Relaxed surfaces of NbNi4 (Imma)

Miller indices refer to the conventional cell with roughly a = 3.8 Å, b = 5.1 Å, c = 12.4 Å. A slab's termination, or an adsorbate's site, needn't be the most stable one. Unless it was free, the lattice is the bulk crystal's, which may come from another functional.

A (105) slab (10 Nb and 40 Ni atoms), relaxed in r2SCAN:
50
Lattice="5.0607 0 0 -2.5303 11.2948 0 0 0 23.2794" pbc="T T F"
Ni -0.022 9.511 7.405
Ni 2.552 9.511 7.405
Ni 0.032 0.572 7.488
Ni 2.498 0.572 7.488
Ni 1.265 2.736 7.604
Nb 3.796 2.7 7.607
Ni 0.008 4.93 7.597
Ni 2.522 4.93 7.597
Ni -1.265 7.314 7.739
Nb 1.265 7.386 7.745
Nb 1.265 10.751 9.357
Ni 0.008 1.743 9.604
Ni 2.523 1.743 9.604
Ni -0.076 6.284 9.561
Ni 2.606 6.284 9.561
Ni -0.085 8.63 9.583
Ni 2.615 8.63 9.583
Ni -1.265 10.802 9.554
Nb 1.265 4.138 9.658
Ni 3.796 4.08 9.718
Nb 1.265 7.552 11.473
Ni -0.071 3.042 11.593
Ni 2.602 3.042 11.593
Ni -1.265 7.603 11.577
Ni 0 9.857 11.64
Ni 2.53 9.857 11.64
Ni 3.796 0.816 11.702
Ni -0.071 5.378 11.686
Ni 2.602 5.378 11.686
Nb 1.265 0.867 11.807
Nb 1.265 4.282 13.621
Ni 3.796 4.34 13.561
Ni -0.076 2.136 13.718
Ni 2.606 2.136 13.718
Ni 0.008 6.677 13.676
Ni 2.523 6.677 13.676
Ni 1.265 8.912 13.725
Ni 0.085 11.084 13.696
Ni 2.446 11.084 13.696
Nb -1.265 8.963 13.923
Nb 1.265 1.033 15.534
Ni 3.796 1.105 15.54
Ni 0.008 3.49 15.682
Ni 2.522 3.49 15.682
Nb -1.265 5.72 15.672
Ni 1.265 5.684 15.675
Ni 0.032 7.848 15.791
Ni 2.498 7.848 15.791
Ni 0.022 10.203 15.875
Ni 2.508 10.203 15.875

A (105) slab with S added as an adsorbate (20 Nb, 80 Ni and 1 S atoms), relaxed in r2SCAN with the first 60 atoms held:
101
Lattice="10.1214 0 0 -2.5303 11.2948 0 0 0 23.2794" pbc="T T F"
Ni 0.032 0.572 6.238
Ni 2.498 0.572 6.238
Ni 5.093 0.572 6.238
Ni 7.559 0.572 6.238
Ni -0.022 9.511 6.155
Ni 2.552 9.511 6.155
Ni 5.039 9.511 6.155
Ni 7.613 9.511 6.155
Ni 0.008 4.93 6.347
Ni 2.522 4.93 6.347
Ni 5.069 4.93 6.347
Ni 7.583 4.93 6.347
Ni 1.265 2.736 6.354
Nb 3.796 2.7 6.357
Ni 6.326 2.736 6.354
Nb 8.856 2.7 6.357
Ni -1.265 7.314 6.489
Ni 3.796 7.314 6.489
Nb 1.265 7.386 6.495
Nb 6.326 7.386 6.495
Nb 1.265 10.751 8.107
Nb 6.326 10.751 8.107
Ni -0.076 6.284 8.311
Ni 2.606 6.284 8.311
Ni 4.985 6.284 8.311
Ni 7.667 6.284 8.311
Ni -0.085 8.63 8.333
Ni 2.615 8.63 8.333
Ni 4.976 8.63 8.333
Ni 7.676 8.63 8.333
Ni -1.265 10.802 8.304
Ni 3.796 10.802 8.304
Ni 0.008 1.743 8.354
Ni 2.523 1.743 8.354
Ni 5.068 1.743 8.354
Ni 7.583 1.743 8.354
Nb 1.265 4.138 8.408
Nb 6.326 4.138 8.408
Ni 3.796 4.08 8.468
Ni 8.856 4.08 8.468
Nb 1.265 7.552 10.223
Nb 6.326 7.552 10.223
Ni -0.071 3.042 10.343
Ni 2.602 3.042 10.343
Ni 4.989 3.042 10.343
Ni 7.662 3.042 10.343
Ni -1.265 7.603 10.327
Ni 3.796 7.603 10.327
Ni -0.071 5.378 10.436
Ni 2.602 5.378 10.436
Ni 4.989 5.378 10.436
Ni 7.662 5.378 10.436
Ni 0 9.857 10.39
Ni 2.53 9.857 10.39
Ni 5.061 9.857 10.39
Ni 7.591 9.857 10.39
Ni 3.796 0.816 10.452
Ni 8.856 0.816 10.452
Nb 1.265 0.867 10.557
Nb 6.326 0.867 10.557
Ni 3.796 4.349 12.315
Ni 8.856 4.351 12.316
Nb 1.266 4.283 12.368
Nb 6.326 4.282 12.365
Ni -0.008 6.67 12.44
Ni 2.54 6.67 12.439
Ni 5.073 6.673 12.426
Ni 7.58 6.673 12.426
Ni 1.266 8.884 12.443
Ni 5.147 11.091 12.44
Ni 7.506 11.09 12.44
Ni -0.078 2.141 12.461
Ni 2.605 2.131 12.459
Ni 4.981 2.133 12.46
Ni 7.675 2.143 12.462
Ni 6.327 8.916 12.492
Ni 0.086 11.079 12.46
Ni 2.445 11.08 12.461
Nb -1.261 8.959 12.679
Nb 3.793 8.961 12.678
Nb 1.254 1.074 14.283
Ni 3.795 1.125 14.28
Nb 6.338 1.079 14.278
Ni 8.857 1.107 14.286
Ni 0 3.477 14.441
Ni 2.527 3.472 14.432
Ni 5.076 3.478 14.436
Ni 7.58 3.483 14.444
Ni 1.267 5.648 14.416
Nb -1.268 5.687 14.434
Nb 3.8 5.686 14.432
Ni 6.326 5.679 14.427
Ni 5.097 7.841 14.524
Ni 7.555 7.84 14.524
Ni 0.056 7.806 14.582
Ni 2.477 7.806 14.582
Ni 5.091 10.215 14.601
Ni 7.561 10.213 14.601
Ni 0.03 10.231 14.665
Ni 2.504 10.232 14.666
S 1.267 9.002 15.987

A (105) slab with S added as an adsorbate (20 Nb, 80 Ni and 1 S atoms), relaxed in r2SCAN with the first 60 atoms held:
101
Lattice="10.1214 0 0 -2.5303 11.2948 0 0 0 23.2794" pbc="T T F"
Ni 0.032 0.572 6.238
Ni 2.498 0.572 6.238
Ni 5.093 0.572 6.238
Ni 7.559 0.572 6.238
Ni -0.022 9.511 6.155
Ni 2.552 9.511 6.155
Ni 5.039 9.511 6.155
Ni 7.613 9.511 6.155
Ni 0.008 4.93 6.347
Ni 2.522 4.93 6.347
Ni 5.069 4.93 6.347
Ni 7.583 4.93 6.347
Ni 1.265 2.736 6.354
Nb 3.796 2.7 6.357
Ni 6.326 2.736 6.354
Nb 8.856 2.7 6.357
Ni -1.265 7.314 6.489
Ni 3.796 7.314 6.489
Nb 1.265 7.386 6.495
Nb 6.326 7.386 6.495
Nb 1.265 10.751 8.107
Nb 6.326 10.751 8.107
Ni -0.076 6.284 8.311
Ni 2.606 6.284 8.311
Ni 4.985 6.284 8.311
Ni 7.667 6.284 8.311
Ni -0.085 8.63 8.333
Ni 2.615 8.63 8.333
Ni 4.976 8.63 8.333
Ni 7.676 8.63 8.333
Ni -1.265 10.802 8.304
Ni 3.796 10.802 8.304
Ni 0.008 1.743 8.354
Ni 2.523 1.743 8.354
Ni 5.068 1.743 8.354
Ni 7.583 1.743 8.354
Nb 1.265 4.138 8.408
Nb 6.326 4.138 8.408
Ni 3.796 4.08 8.468
Ni 8.856 4.08 8.468
Nb 1.265 7.552 10.223
Nb 6.326 7.552 10.223
Ni -0.071 3.042 10.343
Ni 2.602 3.042 10.343
Ni 4.989 3.042 10.343
Ni 7.662 3.042 10.343
Ni -1.265 7.603 10.327
Ni 3.796 7.603 10.327
Ni -0.071 5.378 10.436
Ni 2.602 5.378 10.436
Ni 4.989 5.378 10.436
Ni 7.662 5.378 10.436
Ni 0 9.857 10.39
Ni 2.53 9.857 10.39
Ni 5.061 9.857 10.39
Ni 7.591 9.857 10.39
Ni 3.796 0.816 10.452
Ni 8.856 0.816 10.452
Nb 1.265 0.867 10.557
Nb 6.326 0.867 10.557
Ni 3.797 4.339 12.312
Ni 8.856 4.334 12.305
Nb 1.267 4.265 12.354
Nb 6.324 4.279 12.361
Ni 0 6.669 12.436
Ni 2.521 6.671 12.425
Ni 5.07 6.675 12.424
Ni 7.593 6.674 12.435
Ni -0.096 2.128 12.454
Ni 2.63 2.13 12.454
Ni 4.999 2.132 12.469
Ni 7.655 2.131 12.469
Ni 1.254 8.893 12.471
Ni 6.338 8.894 12.471
Ni 0.071 11.071 12.476
Ni 2.43 11.079 12.45
Ni 5.163 11.079 12.451
Ni 7.522 11.071 12.476
Nb -1.263 8.966 12.645
Nb 3.796 8.972 12.668
Nb 6.326 1.007 14.289
Nb 1.268 1.126 14.274
Ni 3.804 1.116 14.288
Ni 8.851 1.115 14.291
Ni 0.002 3.483 14.427
Ni 2.526 3.486 14.424
Ni 5.075 3.486 14.432
Ni 7.581 3.484 14.434
Ni 1.266 5.671 14.408
Nb 3.801 5.717 14.428
Ni 6.325 5.68 14.416
Nb 8.851 5.661 14.412
Ni 2.511 7.841 14.535
Ni 5.077 7.842 14.538
Ni 0.083 7.834 14.563
Ni 7.508 7.838 14.564
Ni 2.505 10.205 14.637
Ni 5.098 10.203 14.636
Ni 0.025 10.311 14.769
Ni 7.576 10.313 14.769
S -1.262 8.936 15.878
